Relaxed structures: amorphous SiO2/HfO2 with an oxide layer of 50% Eu and 50% Ta

Each slab has the added oxide between SiO2 below and HfO2 above. Learned potentials melted, quenched and relaxed it. DFT then relaxed only its middle, for up to 12 steps.

A slab (Eu4Hf24O112Si24Ta4), relaxed in r2SCAN:
168
Lattice="10.5 0 0 0 10.5 0 0 0 29" pbc="T T F"
O 6.755 5.609 5.065
O 3.919 6.022 5.055
O 9.316 6.219 5.073
O 10.026 8.776 5.072
O 8.464 3.611 5.24
O 1.366 6.71 5.238
O 8.96 0.891 5.454
Si 8.218 5.173 5.639
Si 10.4 7.28 5.639
Si 5.292 5.45 5.739
O 2.693 2.35 5.752
O 5.055 3.831 5.806
O 0.951 0.298 5.919
Si 9.948 10.167 5.922
Si 2.692 6.386 6.09
Si 8.991 2.382 6.159
O 4.995 1.237 6.447
Si 4.161 2.634 6.424
O 0.071 2.704 6.431
Si 1.38 1.749 6.518
O 3.12 7.67 6.984
O 5.401 6.365 7.106
O 5.299 9.043 7.058
O 2.547 5.173 7.183
O 8.339 5.241 7.258
O 10.437 7.407 7.27
O 9.418 9.768 7.42
O 8.08 2.36 7.513
Si 5.199 0.071 7.573
Si 4.609 7.704 7.641
O 3.86 3.095 7.946
O 1.715 1.569 8.081
O 6.625 0.3 8.28
Si 9.597 8.398 8.27
Si 3.162 4.442 8.511
O 8.208 7.57 8.539
O 3.906 0.121 8.551
Si 8.342 5.941 8.698
Si 7.386 1.629 8.791
Si 2.746 1.044 9.236
O 4.322 7.85 9.229
O 6.168 2.572 9.286
O 4.205 5.321 9.289
O 1.776 4.22 9.366
O 9.892 5.676 9.38
O 7.083 5.494 9.647
O 0.05 8.668 9.554
O 8.381 1.274 10.057
Si 0.859 5.351 10.147
O 1.728 0.197 10.162
O 3.57 2.107 10.213
Si 3.759 6.64 10.154
O 2.126 6.535 10.316
Si 5.125 2.563 10.534
Si 0.756 9.533 10.744
Si 6.149 5.402 11.012
O 5.338 4.01 11.194
O 4.933 6.526 11.297
Si 8.618 0.569 11.524
O 9.931 10.099 11.533
O 5.655 1.527 11.61
O 0.475 4.855 11.619
O 1.678 8.842 11.871
O 7.314 10.158 11.921
O 7.239 5.546 12.181
Si 5.896 0.239 12.519
O 4.536 9.866 12.548
O 9.094 1.522 12.771
Eu 0.283 3.329 13.14
O 1.25 1.179 13.203
O 9.173 6.898 13.411
Hf 2.744 9.73 13.385
Si 7.676 6.396 13.485
O 6.472 7.496 13.754
O 6.2 0.771 14.006
O 4.255 5.371 14.052
Ta 10.312 0.343 14.192
O 3.218 7.971 14.17
Eu 0.689 6.822 14.283
O 0.682 9.22 14.297
O 1.419 4.68 14.393
Ta 4.821 6.985 14.556
O 7.446 5.358 14.749
O 3.139 0.239 15.095
O 8.66 0.213 15.236
O 9.418 3.317 15.286
Ta 6.908 0.725 15.736
O 0.652 1.057 15.782
Eu 3.018 4.721 15.945
Ta 8.516 4.664 16.14
O 9.682 6.13 16.066
Si 2.274 1.008 16.188
O 6.327 2.506 16.189
O 5.002 6.419 16.324
O 1.717 6.553 16.287
O 5.96 9.725 16.271
O 2.558 2.576 16.504
O 2.145 0.31 17.697
O 7.189 4.652 17.672
Hf 0.463 6.286 17.782
O 7.285 0.816 17.854
O 9.702 4.447 17.921
Eu 0.589 2.659 17.98
O 9.801 8.062 18.04
Hf 5.899 2.642 18.142
O 4.619 4.309 18.058
O 7.054 7.824 18.052
O 4.756 0.95 18.158
O 4.584 8.037 18.215
O 9.986 0.723 18.25
O 1.855 4.803 18.31
Hf 5.743 6.273 18.287
Hf 5.952 9.614 18.316
Hf 0.613 9.541 18.608
O 1.658 7.658 18.736
O 7.327 2.725 19.549
Hf 3.316 0.894 19.574
Hf 8.516 0.933 19.567
O 2.139 2.511 19.565
Hf 3.289 4.215 19.597
Hf 8.487 4.466 19.603
Hf 8.437 7.849 19.569
Hf 3.301 8.084 19.688
O 7.188 6.076 19.822
O 7.381 9.669 19.776
O 9.774 2.723 20.047
O 4.293 6.146 19.953
O 9.804 6.154 19.973
O 2.093 9.788 19.97
O 4.614 2.658 20.066
O 9.84 9.577 20.144
O 4.635 9.711 20.078
O 3.405 0.91 21.714
O 8.656 0.915 21.712
O 3.409 4.411 21.714
O 8.659 4.416 21.713
O 3.411 7.916 21.717
O 8.662 7.909 21.715
O 0.68 0.91 21.907
O 5.93 0.911 21.911
O 0.684 4.411 21.91
O 5.934 4.412 21.908
O 0.689 7.91 21.908
O 5.936 7.909 21.91
Hf 4.816 2.662 22.198
Hf 10.066 2.661 22.195
Hf 4.82 6.16 22.198
Hf 10.068 6.161 22.198
Hf 4.817 9.659 22.199
Hf 10.069 9.659 22.194
Hf 2.151 0.909 23.297
Hf 7.401 0.911 23.296
Hf 2.152 4.408 23.298
Hf 7.403 4.411 23.297
Hf 2.155 7.909 23.299
Hf 7.405 7.91 23.298
O 1.002 2.658 23.724
O 3.443 2.66 23.666
O 6.253 2.662 23.725
O 8.693 2.663 23.664
O 1.005 6.161 23.728
O 3.446 6.158 23.667
O 6.256 6.16 23.727
O 8.697 6.16 23.67
O 1.004 9.659 23.724
O 3.446 9.662 23.672
O 6.255 9.659 23.725
O 8.695 9.663 23.662

A slab (Eu4Hf24O112Si24Ta4), relaxed in r2SCAN:
168
Lattice="10.5 0 0 0 10.5 0 0 0 30" pbc="T T F"
O 10.09 9.16 5.413
O 9.346 1.275 5.497
O 10.116 6.56 5.482
O 9.196 4.045 5.628
O 2.081 8.043 5.722
Si 0.441 7.893 5.994
O 7.469 5.895 6.163
Si 9.2 10.285 6.189
Si 9.087 5.543 6.274
O 4.703 9.292 6.313
O 7.614 9.796 6.285
Si 9.341 2.633 6.418
O 5.853 1.203 6.479
O 4.55 5.86 6.469
Si 3.198 8.731 6.794
Si 6.062 10.117 6.824
O 5.995 3.833 6.94
Si 6.083 5.442 6.936
O 0.166 2.857 7.32
Si 6.465 2.39 7.422
O 8.076 2.392 7.397
O 2.293 9.936 7.389
O 0.282 7.858 7.636
O 10.027 10.475 7.594
O 1.754 5.787 7.737
Si 3.392 6.002 7.671
O 9.614 5.577 7.85
O 3.493 7.612 7.947
Si 1.002 10.329 8.288
O 6.267 6.156 8.379
Si 0.398 6.431 8.446
O 6.15 9.936 8.441
O 3.85 4.76 8.64
O 1.461 1.271 8.87
O 6.029 2.026 8.94
Si 0.568 2.601 8.862
O 1.63 3.617 9.576
O 1.02 9.478 9.618
O 9.669 2.545 9.704
Si 6.922 6.328 9.875
Si 6.17 9.344 9.931
Si 3.094 4.21 9.969
O 0.512 6.539 9.989
O 6.899 7.932 10.02
O 8.387 5.722 10.343
Si 5.665 2.399 10.48
O 4.327 3.323 10.56
O 4.71 9.358 10.728
O 7.106 10.332 10.817
Si 8.78 2.534 11.047
O 7.171 2.837 10.96
O 2.714 5.338 11.076
O 5.939 5.739 11.066
Eu 0.755 8.305 11.239
O 9.199 8.837 11.465
O 5.138 1.28 11.559
O 9.072 1.107 11.791
Si 9.117 5.347 11.785
Si 8.382 10.128 11.777
O 9.342 3.75 11.959
Si 4.46 10.371 11.987
Si 1.727 5.726 12.31
O 0.06 5.965 12.27
O 2.865 0.062 12.449
Si 6.354 5.615 12.633
O 7.987 5.827 12.883
O 2.226 7.135 12.895
O 5.979 4.105 13.123
O 1.815 4.385 13.234
O 0.277 9.761 13.398
O 5.174 9.791 13.376
O 7.917 9.911 13.399
O 5.733 6.687 13.627
Ta 1.789 0.154 14.048
O 6.517 1.913 14.55
Si 5.861 3.428 14.62
O 1.731 1.951 14.669
Eu 4.106 7.611 14.695
Ta 6.327 0.073 14.798
O 4.277 3.082 14.843
Ta 9.367 9.624 14.766
Ta 2.634 3.958 14.854
O 2.65 9.439 15.058
O 2.889 5.771 15.245
O 10.482 0.493 15.542
O 9.606 7.948 15.502
O 9.478 5.109 15.6
O 6.347 4.362 15.808
Eu 7.554 6.211 15.759
O 7.9 10.226 15.858
O 5.223 10.046 16.097
Hf 0.08 2.379 16.177
O 1.52 3.805 16.388
Eu 0.601 6.102 16.385
O 5.572 7.598 16.387
O 8.743 2.684 16.677
O 7.892 6.953 17.898
O 6.57 1.924 17.986
O 0.593 2.089 17.954
O 3.242 7.565 17.98
Hf 5.123 8.748 17.953
Si 7.942 2.842 18.052
O 0.163 7.542 18.152
O 3.558 2.347 18.26
O 3.616 4.828 18.34
O 0.338 4.942 18.306
O 0.015 10.002 18.337
O 3.468 10.03 18.319
O 7.203 4.28 18.399
O 7.021 9.599 18.397
Hf 8.855 8.705 18.626
Hf 5.202 3.477 18.709
Hf 1.919 3.617 18.682
Hf 1.8 8.836 18.704
O 8.709 2.106 19.31
O 5.452 7.304 19.378
Hf 6.9 0.686 19.743
Hf 0.036 1.01 19.708
Hf 7.274 6.043 19.671
Hf 3.636 6.324 19.68
Hf 3.539 0.955 19.782
Hf 0.08 6.186 19.83
O 5.293 2.135 20.136
O 1.754 2.168 20.103
O 1.856 7.433 20.102
O 8.856 7.491 20.142
O 5.385 4.911 20.194
O 5.245 10.122 20.214
O 1.769 10.179 20.23
O 8.784 10.217 20.206
O 1.875 4.915 20.268
O 8.902 4.979 20.269
O 0.07 0.824 21.875
O 3.581 0.819 21.88
O 7.081 0.823 21.877
O 0.065 6.071 21.872
O 3.58 6.068 21.874
O 7.069 6.074 21.875
O 0.07 3.548 22.066
O 3.573 3.542 22.064
O 7.071 3.547 22.068
O 0.075 8.798 22.062
O 3.578 8.795 22.067
O 7.077 8.796 22.072
Hf 1.822 4.661 22.353
Hf 5.322 4.665 22.358
Hf 8.819 4.666 22.356
Hf 1.826 9.914 22.359
Hf 5.329 9.914 22.361
Hf 8.826 9.918 22.359
Hf 0.071 2.081 23.457
Hf 3.574 2.08 23.459
Hf 7.073 2.08 23.459
Hf 0.072 7.331 23.452
Hf 3.575 7.328 23.456
Hf 7.075 7.328 23.46
O 1.823 0.789 23.826
O 5.33 0.79 23.83
O 8.826 0.79 23.833
O 1.823 6.038 23.818
O 5.324 6.039 23.832
O 8.82 6.04 23.828
O 1.822 3.23 23.884
O 5.319 3.231 23.887
O 8.821 3.232 23.886
O 1.823 8.478 23.884
O 5.323 8.48 23.889
O 8.829 8.481 23.886

A slab (Eu4Hf24O112Si24Ta4), relaxed in r2SCAN:
168
Lattice="10.5 0 0 0 10.5 0 0 0 29" pbc="T T F"
O 8.869 8.301 5.126
O 10.175 5.834 5.248
O 0.759 0.532 5.384
O 0.396 3.266 5.429
O 6.502 7.397 5.374
O 6.655 10.052 5.377
O 6.299 2.237 5.513
O 8.28 4 5.528
O 0.887 8.255 5.688
Si 10.03 7.358 5.814
Si 7.415 8.677 5.771
Si 9.808 4.388 5.922
O 5.803 4.938 5.926
Si 6.811 3.659 6.12
Si 0.844 1.93 6.234
Si 6.358 0.833 6.358
Si 0.954 9.727 6.37
Si 6.037 6.415 6.569
O 2.39 1.992 6.797
O 2.43 9.941 7.038
O 4.859 0.7 7.074
O 4.779 7.23 7.211
O 7.738 0.859 7.256
O 10.222 1.77 7.434
O 9.678 7.114 7.378
O 7.6 8.695 7.413
O 10.159 9.803 7.392
Si 3.263 0.778 7.508
O 9.866 4.404 7.537
O 6.827 3.411 7.716
O 7.197 6.24 7.727
Si 9.21 0.554 7.903
Si 8.287 7.394 8.146
O 2.878 5.903 8.278
O 4.265 3.652 8.535
Si 3.914 7.117 8.554
Si 5.814 3.301 8.929
O 1.607 3.884 9.02
Si 0.011 4.244 9.016
O 2.915 8.316 9
O 3.121 0.895 9.108
Si 3.054 4.554 9.185
O 8.909 0.334 9.474
O 5.766 1.805 9.551
O 8.448 7.512 9.713
O 9.937 3.007 9.892
O 10.19 5.549 9.897
O 4.839 6.905 9.907
O 6.592 4.188 10.04
O 0.47 7.976 10.152
Si 2.023 8.264 10.366
Si 9.753 6.968 10.531
Si 2.726 0.692 10.653
O 3.528 4.859 10.735
O 2.23 9.718 11.027
Si 8.546 0.251 11.056
Si 5.658 1.374 11.091
O 1.517 1.684 11.053
Si 0.052 2.386 11.255
Si 4.246 6.285 11.337
O 6.928 0.425 11.369
O 2.615 7.098 11.354
O 4.154 0.878 11.484
Si 6.504 4.174 11.632
O 9.124 9.443 11.735
O 9.363 1.442 11.794
O 5.707 2.756 12.039
O 5.69 5.503 12.007
O 9.287 6.877 12.069
O 0.254 3.482 12.414
O 7.855 4.092 12.506
O 4.364 7.127 12.842
O 0.844 8.312 13.133
Ta 9.481 8.398 13.349
Hf 2.476 7.355 13.623
O 2.655 3.267 13.768
O 7.57 8.918 13.764
Eu 6.5 7.021 13.887
O 1.302 5.715 13.951
Si 7.854 3.585 14.081
Ta 0.96 3.926 14.101
Eu 4.664 2.487 14.222
O 7.549 2.055 14.428
O 5.348 0.422 14.619
O 6.371 4.292 14.583
O 2.708 9.209 14.555
O 9.079 7.03 14.669
O 9.249 4.01 14.782
O 9.988 9.878 14.88
Eu 7.697 0.027 15.39
O 3.132 6.712 15.455
O 5.319 8.283 15.453
O 2.903 0.938 15.747
Ta 4.226 9.836 15.662
O 0.924 2.966 15.825
O 6.926 6.404 16.031
Hf 1.182 9.886 15.991
O 4.264 3.385 16.304
Hf 5.804 4.75 16.548
Hf 8.948 6.995 16.65
O 0.513 7.866 16.657
O 7.92 8.761 16.815
Hf 2.566 2.503 17.03
Eu 9.414 3.056 16.992
Ta 2.235 7.037 17.061
O 2.84 8.988 17.058
O 1.798 5.153 17.304
O 5.323 10.049 17.305
O 8.359 1.073 17.398
Hf 6.181 7.941 17.413
O 0.943 0.64 17.492
O 7.193 4.015 17.554
O 9.512 5.283 17.553
O 4.848 6.174 17.62
O 7.66 6.864 18.399
O 3.442 1.43 18.476
O 1.274 2.975 18.755
O 2.473 6.946 18.968
Hf 8.132 5.05 19.234
O 5.064 8.265 19.162
Hf 4.602 10.346 19.214
O 8.705 2.97 19.266
Hf 1.326 5.016 19.274
Hf 8.259 1.091 19.403
Hf 1.365 0.987 19.476
Hf 4.5 6.328 19.635
O 6.454 0.2 19.88
O 10.01 0.229 19.893
O 6.218 5.201 19.989
O 2.758 10.146 20.047
O 3.132 4.838 20.062
O 10 5.173 20.064
O 1.168 1.157 21.655
O 4.672 1.153 21.655
O 8.176 1.156 21.659
O 1.172 6.408 21.668
O 4.674 6.403 21.664
O 8.18 6.405 21.663
O 4.677 9.126 21.849
O 1.175 3.881 21.863
O 4.672 3.877 21.853
O 8.177 3.879 21.858
O 1.176 9.128 21.855
O 8.18 9.128 21.853
Hf 6.424 4.994 22.144
Hf 2.926 10.243 22.135
Hf 6.428 10.243 22.138
Hf 9.927 10.247 22.141
Hf 2.925 4.995 22.151
Hf 9.926 4.997 22.152
Hf 1.174 2.405 23.245
Hf 4.673 2.405 23.241
Hf 8.174 2.408 23.245
Hf 4.678 7.659 23.245
Hf 8.179 7.66 23.246
Hf 1.177 7.661 23.25
O 2.922 1.112 23.606
O 6.424 1.112 23.611
O 9.924 1.115 23.616
O 2.926 6.366 23.622
O 6.429 6.364 23.616
O 9.926 6.367 23.625
O 2.926 3.554 23.678
O 6.421 3.554 23.668
O 9.924 3.556 23.677
O 2.929 8.809 23.669
O 6.428 8.806 23.667
O 9.928 8.811 23.673

A slab (Eu4Hf24O112Si24Ta4), relaxed in r2SCAN:
168
Lattice="10.5 0 0 0 10.5 0 0 0 29" pbc="T T F"
O 4.819 0.511 5.045
O 2.461 5.691 5.209
O 5.513 8.206 5.197
O 1.726 8.403 5.312
O 7.354 10.024 5.313
O 10.147 10.12 5.285
O 2.208 0.648 5.373
O 3.628 3.132 5.399
O 5.112 5.533 5.386
O 7.657 6.452 5.35
O 10.402 6.494 5.579
Si 5.764 9.775 5.64
Si 3.611 1.467 5.722
Si 3.704 4.766 5.811
Si 6.106 6.777 5.789
Si 1.471 6.856 5.846
Si 1.202 9.896 5.792
Si 8.765 9.824 6.13
Si 8.962 6.721 6.321
O 8.879 8.307 6.726
O 5.441 9.821 7.247
O 8.666 0.412 7.319
O 3.866 1.414 7.322
O 3.632 4.993 7.432
O 6.324 6.992 7.394
O 1.096 9.805 7.396
O 8.414 3.063 7.467
O 1.766 6.825 7.455
O 8.94 5.704 7.6
Si 5.03 0.634 8.139
Si 7.987 1.631 8.116
O 6.371 1.542 8.189
Si 3.048 6.274 8.277
Si 8.961 4.293 8.397
O 4.09 7.516 8.475
O 1.4 1.511 8.672
O 0.04 3.918 8.758
Si 5.643 7.426 8.816
Si 1.311 10.387 8.868
O 2.575 9.568 9.494
O 8.486 1.486 9.636
Si 0.974 2.803 9.575
O 4.561 0.55 9.667
O 5.568 8.804 9.708
O 2.635 5.897 9.802
O 10.481 10.163 9.792
O 8.321 4.505 9.857
O 5.991 6.257 9.855
O 2.375 3.398 10.119
Si 4.098 9.564 10.105
Si 9.63 0.826 10.549
O 0.173 2.06 10.844
Si 2.812 4.742 10.951
O 9.599 6.505 11.171
Si 8.636 5.164 11.319
O 4.397 4.856 11.427
Si 5.687 5.871 11.411
O 3.919 9.31 11.681
O 8.914 0.231 11.877
O 7.114 5.301 11.924
O 1.805 4.747 12.21
O 9.504 4.248 12.333
O 5.319 7.18 12.306
O 6.407 9.71 12.328
Si 10.031 7.587 12.352
O 0.479 8.871 12.396
O 8.501 8.131 12.604
Si 5.089 8.727 12.661
Si 8.007 9.639 12.714
Ta 0.453 4.312 13.625
O 0.164 6.633 13.561
Eu 0.83 0.116 13.814
O 0.612 2.489 14.084
O 4.726 9.158 14.157
O 8.018 10.136 14.227
O 7.334 2.574 14.324
O 4.756 2.598 14.37
Eu 5.976 0.692 14.461
O 6.753 5.632 14.719
O 2.365 7.93 14.792
O 1.715 5.244 14.861
Si 1.211 6.793 14.895
O 2.538 0.22 15.107
Ta 6.175 3.898 15.079
O 9.641 4.58 15.075
O 10.05 0.162 15.572
O 8.199 7.877 15.636
Eu 9.095 2.368 15.733
Ta 3.491 9.098 15.923
Eu 3.349 2.164 16.131
Hf 8.321 5.906 16.105
O 0.262 7.212 16.108
O 4.731 0.267 16.341
Ta 8.591 9.564 16.284
O 7.409 0.665 16.398
O 4.908 3.82 16.547
O 7.49 4.002 16.515
O 4.835 8.043 16.626
O 2.333 8.877 17.535
O 9.711 2.68 17.829
O 1.955 2.862 17.784
O 9.693 5.73 17.845
O 7.27 6.326 17.831
O 9.768 9.153 17.757
O 7.256 9.245 17.933
Hf 6.056 0.54 18.098
O 1.767 5.82 18.131
Hf 0.504 7.491 18.146
O 4.815 5.792 18.316
O 4.466 1.939 18.361
O 6.982 2.332 18.358
Hf 0.451 4.167 18.411
Hf 5.696 7.638 18.447
Hf 5.623 3.894 18.47
O 4.798 9.658 18.837
Hf 2.888 2.399 19.534
Hf 3.008 9.238 19.549
Hf 8.574 2.302 19.569
Hf 3.207 5.812 19.564
Hf 8.359 5.892 19.557
Hf 8.538 9.383 19.61
O 9.524 0.585 19.705
O 9.587 7.552 19.671
O 4.173 3.984 19.844
O 2.151 0.558 19.941
O 9.549 4.149 19.887
O 4.185 7.553 19.854
O 1.679 7.693 19.919
O 6.987 0.434 19.993
O 1.679 4.049 20.05
O 6.971 4.328 19.969
O 7.026 7.6 20.058
O 2.921 2.342 21.655
O 8.173 2.343 21.673
O 2.916 5.841 21.654
O 8.168 5.846 21.672
O 2.922 9.355 21.656
O 8.177 9.352 21.673
O 0.391 2.343 21.859
O 5.647 2.345 21.865
O 0.388 5.842 21.856
O 5.643 5.846 21.859
O 0.394 9.344 21.861
O 5.648 9.347 21.864
Hf 1.508 0.595 22.141
Hf 1.504 4.093 22.139
Hf 1.503 7.593 22.137
Hf 6.763 0.596 22.158
Hf 6.759 4.095 22.155
Hf 6.758 7.596 22.156
Hf 4.168 2.344 23.246
Hf 4.167 5.844 23.243
Hf 4.171 9.348 23.244
Hf 9.425 2.34 23.256
Hf 9.422 5.841 23.255
Hf 9.427 9.343 23.256
O 2.877 0.599 23.617
O 8.131 0.595 23.634
O 2.874 4.096 23.612
O 8.127 4.094 23.629
O 2.874 7.597 23.607
O 8.128 7.595 23.629
O 0.074 0.592 23.676
O 5.317 0.595 23.678
O 0.07 4.091 23.674
O 5.313 4.097 23.673
O 0.07 7.589 23.671
O 5.313 7.595 23.674

A slab (Eu4Hf24O112Si24Ta4), relaxed in r2SCAN:
168
Lattice="10.5 0 0 0 10.5 0 0 0 30" pbc="T T F"
O 3.032 5.545 5.477
O 1.016 7.548 5.511
O 3.666 2.724 5.554
O 10.329 9.98 5.702
O 8.821 7.913 5.778
O 4.324 0.111 5.938
O 6.169 8.656 5.902
O 1.853 0.997 6.085
O 6.963 6.157 6.142
O 3.54 8.05 6.139
O 9.912 2.078 6.198
Si 3.625 4.202 6.243
Si 2.386 6.914 6.159
Si 10.304 8.427 6.18
Si 3.38 1.358 6.405
Si 7.364 7.682 6.445
Si 0.332 0.782 6.521
Si 4.714 9.126 6.483
O 7.902 3.769 6.63
O 5.187 4.408 6.611
O 10.488 4.592 6.922
Si 6.7 4.818 6.988
Si 9.413 3.357 7.066
O 2.556 3.998 7.467
O 1.871 6.428 7.642
O 10.494 8.426 7.81
Si 1.29 4.928 7.878
O 3.558 1.579 8.012
O 7.48 7.823 8.045
O 0.295 0.471 8.124
O 4.841 9.188 8.084
O 9.469 2.91 8.626
O 6.757 5.049 8.599
Si 10.331 9.633 8.9
O 4.723 3.605 9.226
Si 4.397 2.042 9.318
O 8.772 9.622 9.346
O 5.603 0.912 9.359
O 0.9 4.523 9.394
Si 7.749 8.373 9.534
Si 5.194 9.843 9.491
Si 0.018 3.225 9.825
Si 5.8 4.691 9.89
O 0.937 1.935 10.212
O 6.366 8.971 10.154
O 0.612 9.755 10.319
O 3.917 9.665 10.523
O 5.165 5.962 10.625
O 8.276 7.272 10.586
O 3.671 1.784 10.749
O 6.693 3.841 10.997
Si 0.737 0.635 11.178
O 9.733 3.575 11.188
Si 3.572 0.407 11.587
O 2.038 0.337 12.114
O 9.93 1.048 12.087
Si 8.107 7.177 12.236
Eu 4.785 7.507 12.215
Si 9.735 2.635 12.505
Si 7.14 4.15 12.513
O 7.889 5.578 12.619
O 4.666 0.124 12.707
O 6.781 7.927 12.722
O 9.424 7.857 12.89
O 8.249 3.011 13.124
O 0.488 2.932 13.444
O 5.886 3.818 13.544
O 4.225 5.933 13.633
O 3.101 3.516 13.713
Si 4.421 4.418 14.153
O 6.99 0.471 14.469
Si 1.657 3.424 14.475
O 4.609 8.458 14.468
Ta 5.296 10.232 14.521
Hf 9.94 8.623 14.643
O 1.121 4.884 14.955
O 4.119 1.092 15.146
O 0.862 7.446 15.184
Eu 7.448 2.533 15.402
O 0.073 10.313 15.569
O 8.553 7.871 15.674
O 1.737 2.425 15.776
O 4.496 4.519 15.755
O 7.498 4.837 15.877
Si 0.863 6.074 16.08
Eu 4.18 6.718 16.096
O 9.441 2.175 16.21
O 5.466 10.031 16.559
Ta 0.466 1.275 16.714
O 9.906 5.848 16.777
Ta 7.975 6.362 16.769
O 6.226 7.27 16.865
O 5.895 2.284 16.953
Ta 4.272 1.071 17.059
O 2.158 6.087 17.052
O 2.45 0.314 17.311
O 4.085 8.029 18.158
Hf 6.132 8.864 18.235
O 3.97 2.524 18.363
O 0.566 2.787 18.366
O 8.089 7.827 18.417
O 0.096 0.352 18.456
Hf 5.95 3.721 18.466
O 7.662 5.3 18.51
O 7.827 2.782 18.627
O 4.536 5.247 18.568
Eu 2.41 4.222 18.677
O 0.786 8.364 18.727
O 7.626 10.316 18.734
O 4.507 -0.001 18.776
Hf 2.631 9.262 18.848
Hf 9.436 4.005 19.083
O 0.501 5.357 19.092
Hf 9.425 9.239 19.137
O 5.995 7.872 19.991
O 5.836 2.663 20.128
Hf 4.349 6.586 20.127
Hf 7.612 1.337 20.165
Hf 0.714 1.514 20.168
Hf 7.701 6.608 20.225
Hf 4.182 1.443 20.264
Hf 0.899 6.87 20.253
O 2.704 7.891 20.345
O 2.402 2.554 20.392
O 2.386 0.041 20.461
O 9.513 2.569 20.478
O 9.504 7.774 20.52
O 2.591 5.432 20.607
O 9.424 0.037 20.68
O 9.107 5.172 20.689
O 6.023 5.416 20.695
O 5.971 0.265 20.774
O 0.706 1.26 22.309
O 4.214 1.262 22.304
O 7.717 1.256 22.313
O 0.703 6.507 22.309
O 4.212 6.507 22.305
O 7.708 6.506 22.309
O 0.707 3.982 22.498
O 4.21 3.985 22.498
O 7.707 3.978 22.498
O 0.711 9.235 22.5
O 4.215 9.237 22.489
O 7.717 9.232 22.5
Hf 2.458 5.103 22.791
Hf 5.961 5.103 22.792
Hf 9.456 5.101 22.791
Hf 2.464 10.354 22.787
Hf 5.968 10.354 22.787
Hf 9.464 10.355 22.798
Hf 0.709 2.518 23.89
Hf 4.211 2.519 23.887
Hf 7.71 2.518 23.893
Hf 0.708 7.769 23.89
Hf 4.211 7.772 23.882
Hf 7.71 7.767 23.891
O 2.466 1.23 24.255
O 5.962 1.231 24.256
O 9.464 1.229 24.27
O 2.458 3.671 24.318
O 5.959 3.672 24.322
O 9.458 3.67 24.318
O 2.459 6.482 24.255
O 5.961 6.481 24.261
O 9.458 6.478 24.261
O 2.464 8.921 24.312
O 5.959 8.922 24.313
O 9.461 8.919 24.326
